Relaxed point defects in Mg2HgTe3 (Cc)

Each is one defect in a periodic cell, named by the atoms that it adds and removes. Nearby atoms may have rearranged, and its site needn't be the most stable one. Unless it was free, the lattice is the bulk crystal's, which may come from another functional.

One interstitial H atom (HHg8Mg16Te24, charge +1), loosely relaxed in r2SCAN+rVV10:
49
Lattice="6.6228 -6.8543 -7.4737 6.6228 6.8543 -7.4737 9.2107 -6.8543 7.4803" pbc="T T T"
Mg 11.879 -1.123 -11.254
Te 10.58 -3.386 -10.293
Te 14.49 -1.298 -10.263
Te 10.603 1.126 -10.28
Mg 14.567 -5.743 -7.526
Mg 10.651 -3.318 -7.527
Mg 10.588 1.094 -7.511
Hg 14.511 -1.204 -7.357
Te 9.262 -5.753 -6.985
Te 17.164 -5.671 -6.561
Te 13.212 1.175 -6.597
Te 13.202 -3.544 -6.505
Te 9.275 -1.151 -6.543
Te 9.24 3.324 -6.531
H 9.249 -5.814 -5.301
Mg 13.194 -8.018 -3.756
Mg 5.297 -3.508 -3.788
Mg 9.296 -1.11 -3.778
Hg 13.176 1.128 -3.757
Hg 5.29 1.154 -3.751
Mg 9.317 3.379 -3.756
Hg 17.106 -5.709 -3.718
Mg 13.212 -3.408 -3.735
Hg 9.173 -5.75 -2.978
Te 15.821 -8.059 -2.853
Te 3.979 -1.217 -2.937
Te 11.893 -10.247 -2.786
Te 11.947 -5.716 -2.786
Te 15.824 -3.371 -2.8
Te 7.893 -3.314 -2.777
Te 11.879 -1.183 -2.803
Te 7.969 1.133 -2.817
Mg 15.698 -12.625 -0.122
Hg 4.058 -1.407 -0.144
Mg 11.904 -10.297 -0.011
Hg 15.789 -8.029 -0.02
Mg 11.912 -5.743 0.004
Mg 7.931 -3.402 0.023
Mg 15.852 -3.435 -0.032
Hg 11.834 -1.159 0.058
Te 14.517 -10.37 0.927
Te 10.605 -8.022 0.911
Te 14.528 -5.684 0.895
Te 10.544 -3.515 0.927
Te 14.548 -1.182 0.937
Te 6.637 -1.133 0.945
Mg 10.54 -8.012 3.682
Mg 10.558 -3.444 3.704
Te 9.261 -5.729 4.608

One interstitial H atom (HHg16Mg32Te48, charge -1), relaxed in r2SCAN+rVV10:
97
Lattice="15.8335 0 0.0065 -2.6644 13.7086 7.4754 -2.6644 -13.7086 7.4754" pbc="T T T"
Mg -0.098 1.131 0.684
Te 14.476 -1.338 0.861
Te 10.554 1.158 0.929
Te 6.663 -1.161 1.004
Te 2.691 1.163 0.987
H -0.359 1.13 2.717
Mg -1.09 -0.574 3.505
Mg -1.032 2.811 3.491
Hg 6.684 -5.7 3.76
Hg 14.46 -5.529 3.772
Mg 2.657 -3.46 3.766
Mg 10.732 -3.397 3.802
Mg 6.607 -1.185 3.785
Hg 2.88 1.15 3.823
Hg 10.465 1.151 3.76
Mg 6.651 3.465 3.776
Mg 2.603 5.73 3.767
Mg 10.686 5.684 3.797
Te 5.279 -8.023 4.646
Te 13.207 -7.955 4.628
Te 1.403 -1.144 4.644
Te 13.356 5.392 4.55
Te 1.346 -5.711 4.716
Te 9.347 -5.665 4.735
Te 5.268 -3.416 4.733
Te 13.354 -3.107 4.657
Te 9.235 -1.221 4.695
Te 1.392 3.427 4.72
Te 5.253 5.693 4.661
Te 1.348 8.008 4.716
Te 9.343 7.962 4.736
Te 5.509 1.149 4.815
Te 9.242 3.512 4.767
Te 13.061 1.151 4.897
Hg 13.19 5.64 7.33
Hg -2.605 -7.834 7.435
Mg -2.607 -3.339 7.425
Hg 9.132 12.492 7.426
Mg 5.246 -12.571 7.53
Mg 1.321 -10.284 7.509
Mg 9.179 -10.258 7.47
Hg 5.282 -7.984 7.478
Mg 1.296 -5.715 7.49
Mg 9.228 -5.711 7.513
Mg 5.299 -3.416 7.516
Hg 1.313 -1.163 7.458
Hg 9.273 -1.134 7.526
Mg 1.315 3.433 7.491
Hg 5.318 5.691 7.495
Mg 1.288 7.953 7.497
Mg 9.242 7.975 7.516
Mg -2.614 10.174 7.467
Mg 5.272 10.266 7.506
Hg 1.322 12.545 7.482
Mg -2.705 1.142 7.641
Mg 5.305 1.133 7.591
Mg 9.269 3.41 7.555
Te 11.779 -10.12 8.339
Te 3.928 -5.67 8.404
Te 11.864 -5.574 8.403
Te -0.023 1.164 8.398
Te 11.879 7.936 8.396
Te 3.926 8.006 8.398
Te 3.935 -10.308 8.471
Te 0.037 -7.996 8.46
Te 7.938 -7.982 8.48
Te -0.02 -3.467 8.459
Te 7.898 -3.466 8.476
Te 3.989 -1.148 8.466
Te 7.935 1.168 8.515
Te 3.928 3.382 8.453
Te 0.01 5.685 8.455
Te 7.966 5.696 8.49
Te -0.011 10.217 8.456
Te 7.869 10.189 8.491
Te 11.904 -1.157 8.584
Te 11.846 3.405 8.571
Hg 4.011 -5.724 11.24
Mg 0.005 -3.441 11.244
Mg 3.925 -1.132 11.239
Hg -0.005 1.155 11.23
Mg 3.955 3.411 11.229
Mg -0.04 5.723 11.233
Hg 11.8 -5.864 11.25
Mg 7.914 -3.438 11.263
Mg 7.883 5.715 11.279
Mg -4.047 -1.109 11.371
Hg 8.15 1.161 11.371
Mg -4.003 3.393 11.354
Te -1.352 -1.181 12.135
Te 6.572 -1.148 12.091
Te 10.535 -3.463 12.18
Te 2.628 -3.397 12.198
Te 2.661 1.146 12.219
Te 6.561 3.446 12.172
Te -1.346 3.473 12.21
Te 10.664 1.153 12.565

One interstitial H atom (HHg16Mg32Te48, atomic moments summing to 0.6 μB), loosely relaxed in r2SCAN+rVV10:
97
Lattice="15.8335 0 0.0065 -2.6644 13.7086 7.4754 -2.6644 -13.7086 7.4754" pbc="T T T"
Te 10.548 1.169 0.91
Te 6.664 -1.15 1.006
Te 14.58 -1.145 0.993
H 2.678 1.14 2.135
Hg -1.297 -5.703 3.708
Mg 10.575 -3.447 3.747
Hg 10.58 1.151 3.74
Hg 6.616 -5.702 3.757
Mg 2.653 -3.42 3.782
Mg -1.332 -1.147 3.77
Mg 6.579 -1.137 3.793
Mg -1.304 3.423 3.757
Mg 6.622 3.426 3.78
Mg 2.618 5.721 3.781
Mg 10.53 5.729 3.754
Hg 2.673 1.171 3.949
Te 13.181 -8.031 4.628
Te 9.235 -1.182 4.63
Te 13.171 5.69 4.621
Te 5.262 -8.023 4.667
Te 1.358 -5.701 4.712
Te 9.287 -5.711 4.718
Te 5.263 -3.386 4.727
Te 13.176 -3.401 4.696
Te 1.271 -1.216 4.705
Te 13.245 1.146 4.707
Te 9.239 3.471 4.705
Te 5.261 5.68 4.66
Te 1.358 8.013 4.714
Te 9.283 8.012 4.718
Te 5.419 1.154 4.794
Te 1.258 3.539 4.772
Hg 1.438 12.365 7.337
Mg 13.058 -12.576 7.387
Mg 1.372 -10.194 7.385
Hg -2.636 -8.019 7.446
Hg -2.634 5.695 7.441
Mg 5.241 -12.57 7.501
Mg 9.245 -10.282 7.504
Hg 5.278 -8.017 7.501
Mg 1.293 -5.764 7.487
Mg 9.195 -5.72 7.495
Mg -2.64 -3.435 7.466
Mg 5.276 -3.42 7.508
Hg 1.302 -1.205 7.521
Hg 9.242 -1.157 7.459
Mg -2.664 1.134 7.477
Mg 5.248 1.128 7.545
Mg 1.313 3.449 7.526
Mg 9.243 3.434 7.482
Hg 5.276 5.694 7.493
Mg 1.292 8.005 7.49
Mg 9.207 7.981 7.496
Mg -2.638 10.296 7.469
Mg 5.287 10.279 7.508
Hg 9.25 12.557 7.494
Te -0.016 -12.574 7.729
Te 3.927 -5.688 8.39
Te 11.842 -5.693 8.364
Te -0.041 -3.533 8.433
Te 11.91 -1.156 8.426
Te -0.026 1.161 8.364
Te 7.897 1.169 8.366
Te 11.851 3.386 8.425
Te 0.024 5.735 8.436
Te 3.927 8.027 8.397
Te 11.851 8.028 8.363
Te 7.898 10.236 8.446
Te 3.917 -10.334 8.47
Te 11.855 -10.331 8.454
Te 0.017 -8.033 8.469
Te 7.948 -8.009 8.455
Te 7.89 -3.464 8.45
Te 3.978 -1.158 8.481
Te 3.926 3.384 8.471
Te 7.95 5.697 8.459
Te -0.038 10.243 8.464
Hg -3.957 -5.702 11.184
Hg 3.951 -5.706 11.225
Mg 0.019 -3.473 11.191
Mg 7.911 -3.424 11.229
Mg 11.824 -1.138 11.203
Hg 0.002 1.17 11.194
Hg 7.853 1.15 11.179
Mg -3.964 3.422 11.196
Mg 3.944 3.427 11.247
Mg 7.87 5.705 11.237
Mg -0.018 5.766 11.196
Mg 3.908 -1.142 11.256
Te -1.34 -1.204 12.003
Te 6.549 -1.176 12.136
Te 10.531 1.151 12.102
Te -1.339 3.513 12.095
Te 2.599 -3.394 12.204
Te 10.522 -3.382 12.174
Te 2.655 1.151 12.203
Te 6.55 3.463 12.2

One interstitial Be atom (BeHg8Mg16Te24, charge +2), relaxed in r2SCAN+rVV10:
49
Lattice="6.6228 -6.8543 -7.4737 6.6228 6.8543 -7.4737 9.2107 -6.8543 7.4803" pbc="T T T"
Be 14.484 -1.144 -13.016
Mg 11.834 -1.122 -11.118
Te 14.573 -1.162 -10.508
Te 10.575 -3.411 -10.221
Te 10.61 1.186 -10.224
Mg 14.646 -5.713 -7.548
Mg 10.505 -3.497 -7.453
Mg 10.496 1.163 -7.464
Hg 14.424 -1.151 -7.1
Te 13.156 -3.568 -6.593
Te 9.307 -1.165 -6.555
Te 13.151 1.255 -6.612
Te 9.211 -5.905 -6.494
Te 17.226 -5.611 -6.517
Te 9.22 3.614 -6.528
Mg 13.238 -8.017 -3.807
Mg 5.326 -3.483 -3.8
Mg 13.274 -3.463 -3.807
Mg 9.313 -1.112 -3.798
Hg 5.32 1.21 -3.774
Hg 13.228 1.173 -3.749
Mg 9.321 3.361 -3.73
Hg 17.127 -5.742 -3.641
Hg 9.341 -5.541 -3.541
Te 4.001 -1.175 -3.004
Te 15.865 -3.342 -2.862
Te 11.95 -1.196 -2.892
Te 11.91 -10.229 -2.832
Te 15.837 -8.074 -2.839
Te 12.014 -5.73 -2.837
Te 7.915 -3.301 -2.805
Te 7.997 1.127 -2.837
Hg 4.236 -1.094 -0.26
Hg 11.432 -1.133 -0.155
Mg 15.835 -12.542 -0.126
Mg 11.945 -10.265 -0.071
Mg 11.945 -5.761 -0.074
Mg 15.831 -3.454 -0.113
Hg 15.826 -8.021 0.006
Mg 8.016 -3.436 -0.037
Te 10.571 -8.009 0.838
Te 14.528 -10.354 0.915
Te 14.545 -5.674 0.876
Te 10.613 -3.548 0.938
Te 6.759 -1.139 0.904
Te 14.741 -1.142 1.035
Mg 10.567 -7.976 3.626
Mg 10.589 -3.433 3.72
Te 9.292 -5.723 4.601

One interstitial Be atom (BeHg8Mg16Te24), loosely relaxed in r2SCAN+rVV10:
49
Lattice="6.6228 -6.8543 -7.4737 6.6228 6.8543 -7.4737 9.2107 -6.8543 7.4803" pbc="T T T"
Mg 11.811 -1.118 -11.198
Te 14.424 -1.217 -10.268
Te 10.466 -3.342 -10.206
Te 10.564 1.163 -10.214
Mg 14.79 -5.614 -7.491
Mg 10.508 1.268 -7.454
Mg 10.519 -3.518 -7.442
Hg 14.347 -1.154 -7.419
Hg 6.828 -1.12 -7.247
Te 9.044 -5.806 -6.722
Te 9.073 3.552 -6.641
Te 17.401 -5.511 -6.532
Te 13.153 -3.578 -6.521
Te 13.152 1.257 -6.545
Te 9.485 -1.127 -6.409
Te 14.563 -8.036 -6.134
Hg 9.039 -5.784 -3.88
Mg 9.139 3.437 -3.832
Hg 17.072 -5.683 -3.687
Mg 13.096 -3.473 -3.738
Mg 9.191 -1.121 -3.655
Hg 13.052 1.137 -3.688
Mg 13.325 -7.986 -3.649
Mg 5.175 -3.372 -3.616
Hg 5.052 1.099 -3.539
Te 11.776 -10.166 -2.866
Te 11.795 -5.792 -2.903
Te 7.851 -3.401 -2.787
Te 15.685 -3.384 -2.76
Te 7.857 1.158 -2.784
Te 11.809 -1.204 -2.747
Te 15.906 -8.02 -2.573
Te 3.679 -1.204 -2.598
Mg 11.957 -10.104 -0.07
Mg 11.971 -5.915 -0.116
Be 3.23 -1.128 -0.147
Mg 15.603 -12.495 -0.002
Mg 8.192 -3.586 -0.028
Mg 15.651 -3.484 0.028
Hg 11.823 -1.162 0.13
Hg 5.308 -1.105 0.628
Te 10.459 -7.997 0.944
Te 10.793 -3.678 0.951
Te 14.523 -1.137 0.993
Te 14.478 -10.206 1.072
Te 14.479 -5.771 1.062
Mg 10.358 -7.972 3.723
Mg 10.465 -3.418 3.721
Te 9.124 -5.665 4.692

One interstitial Be atom (BeHg8Mg16Te24, charge +1, atomic moments summing to 0.6 μB), loosely relaxed in r2SCAN+rVV10:
49
Lattice="6.6228 -6.8543 -7.4737 6.6228 6.8543 -7.4737 9.2107 -6.8543 7.4803" pbc="T T T"
Mg 11.822 -1.114 -11.187
Te 10.481 -3.341 -10.201
Te 14.428 -1.235 -10.239
Te 10.563 1.16 -10.226
Mg 14.778 -5.547 -7.536
Mg 10.537 1.231 -7.476
Mg 10.537 -3.506 -7.448
Hg 14.38 -1.15 -7.384
Hg 6.794 -1.131 -7.287
Te 9.118 -5.847 -6.663
Te 9.14 3.573 -6.638
Te 17.344 -5.542 -6.515
Te 13.155 -3.557 -6.502
Te 13.156 1.241 -6.519
Te 9.45 -1.132 -6.441
Mg 9.172 3.453 -3.802
Hg 9.091 -5.814 -3.746
Hg 17.071 -5.676 -3.674
Mg 13.129 -3.455 -3.723
Mg 9.222 -1.127 -3.681
Hg 13.076 1.135 -3.658
Mg 13.327 -7.987 -3.599
Mg 5.199 -3.407 -3.636
Hg 5.109 1.16 -3.573
Te 11.835 -5.767 -2.864
Te 11.798 -10.175 -2.845
Te 7.872 -3.402 -2.816
Te 7.89 1.157 -2.819
Te 15.717 -3.377 -2.744
Te 11.824 -1.204 -2.742
Te 15.914 -8.036 -2.639
Te 3.741 -1.187 -2.61
Be 3 -1.137 -0.281
Mg 11.95 -5.861 -0.073
Mg 8.168 -3.63 -0.064
Mg 15.634 -12.527 0.014
Mg 11.955 -10.144 -0.049
Mg 15.662 -3.463 0.035
Hg 11.812 -1.151 0.118
Hg 5.129 -1.069 0.579
Te 10.498 -7.999 0.953
Te 14.492 -5.762 1.044
Te 10.726 -3.623 0.98
Te 14.511 -1.142 1.007
Te 14.495 -10.229 1.058
Te 7.706 -1.164 1.231
Mg 10.374 -7.977 3.72
Mg 10.485 -3.456 3.751
Te 9.15 -5.69 4.72

One interstitial F atom (FHg8Mg16Te24, charge +1), loosely relaxed in r2SCAN+rVV10:
49
Lattice="6.6228 -6.8543 -7.4737 6.6228 6.8543 -7.4737 9.2107 -6.8543 7.4803" pbc="T T T"
F 14.198 -2.107 -11.464
Mg 12.405 -1.34 -11.271
Te 10.745 0.984 -10.579
Te 10.656 -3.324 -10.313
Te 14.307 -0.219 -9.331
Mg 10.681 1.069 -7.832
Mg 6.726 3.4 -7.554
Mg 14.586 -5.813 -7.526
Mg 6.677 -5.739 -7.508
Mg 10.536 -3.459 -7.548
Hg 6.677 -1.097 -7.514
Hg 15.01 -1.875 -7.136
Te 17.217 -5.654 -6.686
Te 9.39 -1.099 -6.651
Te 9.37 3.232 -6.705
Te 9.275 -5.738 -6.493
Te 13.126 -3.684 -6.464
Mg 8.979 3.481 -3.987
Mg 5.244 -3.439 -3.852
Mg 9.306 -0.906 -3.897
Mg 17.257 -10.17 -3.805
Mg 13.231 -7.966 -3.775
Hg 17.263 -5.724 -3.845
Hg 9.309 -5.26 -3.696
Mg 13.296 -3.462 -3.697
Hg 5.247 1.139 -3.731
Hg 13.14 1.269 -3.208
Te 11.656 -10.089 -2.879
Te 15.844 -7.983 -2.877
Te 7.853 -3.039 -2.905
Te 11.902 -1.184 -2.893
Te 11.933 -5.705 -2.781
Te 15.899 -3.427 -2.844
Te 3.966 -1.186 -2.81
Te 7.948 1.231 -2.806
Mg 7.999 -3.325 -0.155
Mg 11.993 -10.285 -0.085
Mg 11.929 -5.651 -0.019
Hg 3.989 -1.206 0.023
Hg 11.97 -1.142 0.005
Te 6.773 -5.782 0.456
Te 14.586 -10.318 0.849
Te 14.547 -5.657 0.901
Te 10.565 -3.437 0.892
Te 6.668 -1.179 0.945
Te 14.647 -1.183 0.877
Te 10.892 -8.007 1.088
Mg 10.541 -7.972 3.848
Te 9.288 -5.601 4.635

One interstitial F atom (FHg16Mg32Te48, charge -1), relaxed in r2SCAN+rVV10:
97
Lattice="15.8335 0 0.0065 -2.6644 13.7086 7.4754 -2.6644 -13.7086 7.4754" pbc="T T T"
Mg 7.831 1.14 0.66
Te 6.568 -1.336 0.837
Te 2.666 1.176 0.928
Te 14.594 -1.149 0.995
Te 10.626 1.176 0.969
F 7.532 1.143 2.688
Mg 6.807 -0.596 3.516
Mg 6.859 2.875 3.503
Hg -1.214 -5.678 3.738
Hg 6.575 -5.498 3.735
Mg 10.595 -3.452 3.755
Mg 2.819 -3.386 3.779
Mg -1.285 -1.162 3.773
Hg 2.553 1.176 3.762
Hg 10.768 1.151 3.815
Mg -1.265 3.472 3.768
Mg 2.762 5.715 3.784
Mg 10.528 5.745 3.761
Te 5.435 5.416 4.534
Te 13.221 -8.003 4.635
Te 5.312 -7.932 4.584
Te 5.441 -3.087 4.633
Te 9.316 -1.156 4.646
Te 13.187 5.715 4.643
Te 9.285 -5.708 4.703
Te 1.443 -5.648 4.719
Te 13.209 -3.395 4.72
Te 1.338 -1.206 4.685
Te 9.309 3.448 4.72
Te 1.428 7.992 4.723
Te 9.267 8.02 4.707
Te 13.411 1.157 4.8
Te 1.328 3.537 4.756
Te 5.147 1.17 4.908
Hg 5.291 5.628 7.325
Hg 5.328 -7.818 7.402
Mg 5.327 -3.324 7.409
Mg 5.31 10.183 7.444
Hg 1.223 12.506 7.408
Mg -2.643 -12.565 7.523
Mg 9.264 -10.27 7.506
Mg 1.281 -10.233 7.453
Hg -2.63 -7.973 7.461
Mg 1.318 -5.693 7.498
Mg 9.229 -5.713 7.48
Mg -2.591 -3.402 7.495
Hg 9.25 -1.169 7.46
Hg 1.377 -1.109 7.516
Mg 1.364 3.43 7.543
Mg 9.251 3.443 7.489
Hg -2.578 5.694 7.47
Mg 1.339 7.996 7.5
Mg 9.221 7.973 7.491
Mg -2.635 10.278 7.492
Hg 9.255 12.559 7.47
Mg -2.596 1.138 7.568
Mg 5.234 1.152 7.649
Te 3.881 -10.094 8.312
Te 3.959 -5.558 8.37
Te 11.863 -5.649 8.39
Te 7.924 1.169 8.396
Te 11.87 3.387 8.443
Te 7.943 5.697 8.445
Te 3.976 7.944 8.366
Te 11.865 8.012 8.384
Te 7.912 10.235 8.443
Te 11.878 -10.303 8.466
Te 0.026 -7.962 8.467
Te 7.968 -7.989 8.452
Te 7.909 -3.47 8.453
Te 0.002 -3.445 8.462
Te 11.924 -1.143 8.458
Te 0.031 1.189 8.501
Te 0.064 5.716 8.469
Te -0.039 10.201 8.471
Te 4.005 -1.148 8.57
Te 3.94 3.41 8.564
Hg 3.888 -5.843 11.215
Hg -3.897 -5.696 11.216
Mg 0.006 -3.417 11.249
Mg 7.927 -3.435 11.237
Mg -3.98 -1.113 11.226
Hg 7.94 1.166 11.227
Mg -3.935 3.43 11.213
Mg 7.9 5.729 11.222
Mg -0.017 5.735 11.254
Mg 3.894 -1.088 11.356
Hg 0.247 1.176 11.352
Mg 3.94 3.409 11.353
Te 6.582 -1.163 12.125
Te -1.332 -1.134 12.076
Te 2.632 -3.442 12.151
Te 10.553 -3.375 12.19
Te 10.599 1.17 12.22
Te -1.331 3.464 12.151
Te 6.596 3.48 12.205
Te 2.763 1.167 12.545

One interstitial Na atom (Hg8Mg16NaTe24, charge -1), relaxed in r2SCAN+rVV10:
49
Lattice="6.6228 -6.8543 -7.4737 6.6228 6.8543 -7.4737 9.2107 -6.8543 7.4803" pbc="T T T"
Mg 11.98 -1.124 -11.262
Te 14.622 -1.129 -10.384
Te 10.622 -3.316 -10.255
Te 10.657 1.119 -10.31
Mg 6.681 -5.701 -7.474
Mg 10.549 -3.422 -7.466
Hg 14.544 -1.171 -7.545
Mg 10.643 1.292 -7.497
Mg 14.565 -5.687 -7.389
Hg 6.727 -1.115 -7.253
Te 9.342 -5.801 -6.788
Te 17.22 -5.586 -6.567
Te 13.178 -3.452 -6.532
Te 9.433 -1.072 -6.491
Te 13.275 1.106 -6.505
Te 9.074 3.302 -6.349
Te 13.542 -7.919 -6.232
Na 10.648 -8.018 -5.222
Hg 9.103 -5.448 -4.042
Mg 13.208 -3.467 -3.751
Hg 5.116 1.128 -3.771
Hg 17.168 -5.696 -3.717
Mg 5.218 -3.327 -3.67
Mg 9.291 -1.099 -3.732
Hg 13.181 1.142 -3.67
Mg 9.088 3.232 -3.603
Mg 13.455 -7.957 -3.507
Te 11.863 -5.742 -2.854
Te 11.828 -10.187 -2.829
Te 15.817 -3.37 -2.799
Te 7.915 -3.312 -2.774
Te 11.887 -1.206 -2.77
Te 3.796 -1.097 -2.826
Te 16.028 -8.055 -2.652
Te 7.825 1.006 -2.677
Hg 5.061 -2.905 -0.644
Mg 11.863 -5.734 -0.081
Mg 11.989 -10.232 -0.039
Mg 15.815 -3.385 -0.006
Mg 7.866 -3.399 0.06
Hg 11.795 -1.146 0.092
Te 10.604 -8.011 0.883
Te 14.472 -5.649 0.868
Te 10.541 -3.523 0.947
Te 14.529 -1.104 0.921
Te 14.562 -10.321 0.999
Mg 10.476 -7.966 3.647
Mg 10.614 -3.453 3.725
Te 9.251 -5.684 4.692

One interstitial Na atom (Hg16Mg32NaTe48, charge +1), relaxed in r2SCAN+rVV10:
97
Lattice="15.8335 0 0.0065 -2.6644 13.7086 7.4754 -2.6644 -13.7086 7.4754" pbc="T T T"
Te 6.607 -1.114 0.929
Te 2.652 1.176 0.889
Te 14.605 -1.141 0.983
Te 10.705 1.143 0.959
Hg -1.314 -5.692 3.714
Hg 6.636 -5.697 3.713
Mg 10.559 -3.43 3.741
Mg 6.554 -1.134 3.724
Mg -1.313 3.432 3.745
Mg 6.588 3.425 3.716
Mg 2.648 -3.443 3.807
Mg 14.459 -1.137 3.757
Hg 2.697 1.167 3.751
Hg 10.569 1.159 3.802
Mg 10.503 5.721 3.759
Mg 2.604 5.753 3.78
Te 5.242 -8.018 4.608
Te 13.156 -8.023 4.614
Te 1.292 -1.156 4.587
Te 9.19 -1.174 4.615
Te 5.253 5.682 4.622
Te 13.152 5.685 4.628
Te 1.335 -5.711 4.728
Te 9.276 -5.701 4.721
Te 5.264 -3.385 4.699
Te 13.161 -3.388 4.706
Te 5.333 1.153 4.718
Te 13.238 1.16 4.725
Te 1.307 3.477 4.674
Te 9.183 3.472 4.701
Te 1.335 8.031 4.727
Te 9.272 8.018 4.722
Hg 5.294 -8.005 7.422
Hg 13.111 -7.976 7.424
Hg 1.402 -1.239 7.4
Hg 9.203 -1.16 7.438
Hg -2.641 5.701 7.439
Hg 9.31 12.484 7.425
Mg 13.162 -12.553 7.482
Mg 9.257 -10.261 7.484
Mg 1.273 -5.669 7.501
Mg 9.162 -5.716 7.498
Mg -2.657 -3.414 7.475
Mg 5.268 -3.437 7.483
Mg 13.082 1.138 7.492
Mg 5.221 1.15 7.499
Mg 9.226 3.438 7.482
Mg 1.331 3.475 7.451
Hg 5.3 5.697 7.453
Mg 1.303 7.924 7.493
Mg 9.165 7.991 7.497
Mg 5.261 10.303 7.474
Mg 13.129 10.263 7.469
Hg 1.148 12.336 7.532
Mg 5.468 -12.566 7.589
Mg 1.204 -10.093 7.572
Te -0.034 1.148 8.172
Te 7.869 1.174 8.349
Te 3.898 -10.355 8.391
Te 11.858 -10.31 8.448
Te 3.917 -5.702 8.366
Te 11.807 -5.659 8.376
Te 7.865 -3.463 8.442
Te 11.861 -1.155 8.443
Te 3.912 3.4 8.449
Te 3.932 8.029 8.361
Te 11.809 8.005 8.374
Te 7.866 10.251 8.436
Te 7.927 -8.015 8.455
Te -0.075 -7.879 8.483
Te -0.054 -3.431 8.454
Te 4 -1.153 8.469
Te 11.828 3.403 8.458
Te 0 5.683 8.476
Te 7.936 5.701 8.46
Te -0.113 10.098 8.496
Hg -0.009 1.154 10.897
Hg -3.979 -5.707 11.191
Hg 3.968 -5.709 11.195
Mg -0.023 -3.422 11.232
Mg 7.887 -3.419 11.217
Mg 11.789 -1.136 11.218
Hg 7.905 1.164 11.172
Mg -3.983 3.42 11.229
Mg 3.925 3.42 11.231
Mg 7.836 5.707 11.233
Mg 3.871 -1.139 11.252
Mg -0.077 5.708 11.257
Te 6.529 -1.154 12.09
Te -1.385 -1.148 12.103
Te 2.58 -3.403 12.176
Te 10.493 -3.388 12.177
Te 2.6 1.155 12.224
Te 10.552 1.154 12.184
Te -1.367 3.427 12.215
Te 6.528 3.455 12.185
Na -0.09 1.048 13.94

One interstitial Na atom (Hg16Mg32NaTe48, atomic moments summing to 0.6 μB), relaxed in r2SCAN+rVV10:
97
Lattice="15.8335 0 0.0065 -2.6644 13.7086 7.4754 -2.6644 -13.7086 7.4754" pbc="T T T"
Te 2.674 1.047 0.703
Te 10.556 1.188 0.902
Te 14.549 -1.132 0.973
Te 6.843 -1.103 1.15
Na 3.966 -1.12 2.314
Hg 2.446 1.424 3.453
Hg 6.596 -5.7 3.716
Hg 14.465 -5.74 3.725
Mg 10.596 -3.458 3.734
Mg -1.308 -1.161 3.743
Hg 10.613 1.184 3.724
Mg 6.575 3.367 3.748
Mg 14.476 3.438 3.754
Mg 10.492 5.703 3.751
Mg 2.614 5.772 3.777
Mg 2.519 -3.599 3.911
Mg 6.784 -1.108 3.946
Te 5.239 -8.018 4.65
Te 1.357 -1.127 4.568
Te 5.206 1.108 4.635
Te 5.253 5.661 4.644
Te 13.135 -8.06 4.655
Te 9.255 -5.693 4.714
Te 13.194 -3.398 4.711
Te 5.228 -3.348 4.667
Te 9.38 -1.175 4.744
Te 13.268 1.133 4.724
Te 9.186 3.443 4.707
Te 1.243 3.558 4.743
Te 13.129 5.684 4.652
Te 1.336 8.046 4.718
Te 9.255 7.992 4.713
Te 1.272 -5.851 4.792
Hg 2.168 11.13 6.923
Hg 1.334 -1.161 7.401
Mg 5.201 1.111 7.421
Mg -2.663 -12.556 7.485
Mg 5.25 -12.529 7.494
Mg 1.268 -10.31 7.486
Mg 9.242 -10.268 7.486
Hg -2.653 -8.01 7.476
Hg 5.261 -8.014 7.488
Mg 9.184 -5.718 7.495
Mg -2.633 -3.436 7.486
Mg 5.251 -3.42 7.468
Mg 13.143 1.12 7.5
Mg 1.326 3.376 7.52
Mg 9.223 3.403 7.489
Hg -2.628 5.678 7.478
Hg 5.27 5.682 7.476
Mg 9.193 7.94 7.489
Mg 1.253 7.997 7.516
Mg 5.287 10.301 7.515
Mg 13.132 10.283 7.499
Hg 9.219 12.552 7.487
Mg 1.268 -5.775 7.553
Hg 9.264 -1.155 7.589
Te 3.89 -10.312 8.442
Te 7.931 -8.008 8.449
Te 3.922 -5.681 8.387
Te 11.826 -5.683 8.375
Te -0.013 -3.478 8.398
Te 7.854 -3.476 8.447
Te -0.043 1.13 8.355
Te 7.833 1.16 8.363
Te 3.931 3.359 8.447
Te 11.828 3.369 8.444
Te 0.039 5.659 8.427
Te 3.92 8.016 8.366
Te 11.822 7.989 8.378
Te 7.91 10.204 8.437
Te 11.835 -10.322 8.457
Te -0.002 -8.044 8.488
Te 3.971 -1.158 8.451
Te 11.928 -1.169 8.5
Te 7.93 5.669 8.463
Te -0.175 10.113 8.601
Hg -3.984 -5.724 11.199
Hg 3.922 -5.699 11.224
Mg -0.059 -3.37 11.177
Mg 7.874 -3.444 11.23
Mg 3.889 -1.151 11.232
Hg 0 1.176 11.191
Hg 7.847 1.151 11.197
Mg -3.993 3.397 11.218
Mg 3.919 3.429 11.229
Mg -0.053 5.677 11.202
Mg 7.834 5.716 11.238
Mg 11.781 -1.151 11.275
Te 6.522 -1.185 12.125
Te -1.401 -1.111 12.067
Te 2.557 -3.393 12.187
Te 10.48 -3.417 12.197
Te 2.65 1.149 12.191
Te 10.509 1.148 12.179
Te -1.385 3.46 12.17
Te 6.52 3.471 12.185
